Relaxed structures: GaAs0.6875P0.3125/Al0.4375Ga0.5625As on GaAs(001)

Each layer is strained to the substrate's lattice, and an alloy is one quasirandom cell.

A superlattice of the two layers (Al10As42Ga38P6), relaxed in r2SCAN:
96
Lattice="7.9917 0 0 0 7.9917 0 0 0 33.5557" pbc="T T T"
Ga 4 3.993 0.643
Ga 7.987 3.995 0.637
Ga 4.04 0.001 0.69
Ga 7.947 0 0.688
P 5.996 0.001 2.047
As 1.995 3.993 2.041
As 5.996 3.995 2.044
As 1.996 0.002 2.063
Ga 5.995 1.953 3.409
Ga 5.998 6.039 3.403
Ga 1.996 2.007 3.462
Ga 1.994 5.985 3.454
As 4.012 2 4.844
As 7.974 2.001 4.849
As 4.012 5.993 4.826
As 7.975 5.991 4.847
Ga 7.989 0 6.245
Ga 3.999 7.982 6.23
Ga 4.05 4.007 6.254
Ga 7.937 3.997 6.275
As 2.007 4.004 7.63
P 5.983 4.006 7.635
As 2.006 7.984 7.636
As 5.986 7.984 7.638
Ga 2.046 1.996 9.025
Ga 5.949 2.046 8.977
Ga 5.99 5.949 9.015
Ga 2.001 5.996 9.057
P 4.014 2.002 10.355
As 7.977 2.001 10.354
P 4.011 5.99 10.352
P 7.977 5.99 10.351
Ga 4 3.999 11.663
Ga 7.989 4.043 11.701
Ga 7.937 7.944 11.713
Ga 4.05 7.988 11.674
As 2.008 4.005 13.08
As 5.983 4.005 13.085
As 2.008 7.983 13.052
P 5.984 7.981 13.069
Ga 5.993 1.948 14.428
Ga 5.98 6.043 14.447
Ga 1.998 1.989 14.461
Ga 2.009 6.003 14.479
As 4.003 1.985 15.862
As 7.983 1.987 15.86
As 4.003 6.007 15.884
As 7.981 6.006 15.862
Al 0.001 -0.001 17.279
Ga 3.996 0.004 17.297
Ga 4.006 3.993 17.269
Al 7.983 3.997 17.256
As 1.993 0.005 18.696
As 5.999 0.002 18.696
As 1.994 3.993 18.668
As 5.998 3.994 18.686
Al 1.998 2.006 20.098
Ga 5.993 2.001 20.106
Ga 1.999 5.988 20.093
Ga 5.992 5.991 20.1
As 0.003 1.997 21.513
As 3.994 2.001 21.51
As 0.001 5.995 21.509
As 3.995 5.992 21.508
Al 0 -0.001 22.923
Ga 3.998 3.998 22.921
Ga 7.991 3.998 22.919
Ga 3.998 7.991 22.92
As 1.998 0.001 24.336
As 5.995 0.001 24.337
As 2 3.996 24.336
As 5.993 3.994 24.337
Al 1.999 1.998 25.746
Al 1.998 5.994 25.742
Ga 5.99 5.991 25.748
Al 5.992 1.998 25.753
As 0.002 2 27.16
As 3.994 2.002 27.161
As 0.003 5.991 27.159
As 3.992 5.99 27.161
Al 0.004 3.998 28.574
Ga 3.995 3.997 28.585
Al 0 7.989 28.565
Ga 3.998 7.99 28.573
As 1.996 0 29.979
As 5.997 0 29.979
As 1.995 3.994 30.003
As 5.998 3.995 29.986
Al 1.999 1.984 31.405
Ga 5.993 1.995 31.397
Ga 2.001 6.006 31.404
Ga 5.989 5.996 31.392
As 4 1.984 32.809
As 7.987 1.984 32.806
As 4.003 6.005 32.812
As 7.984 6.006 32.807
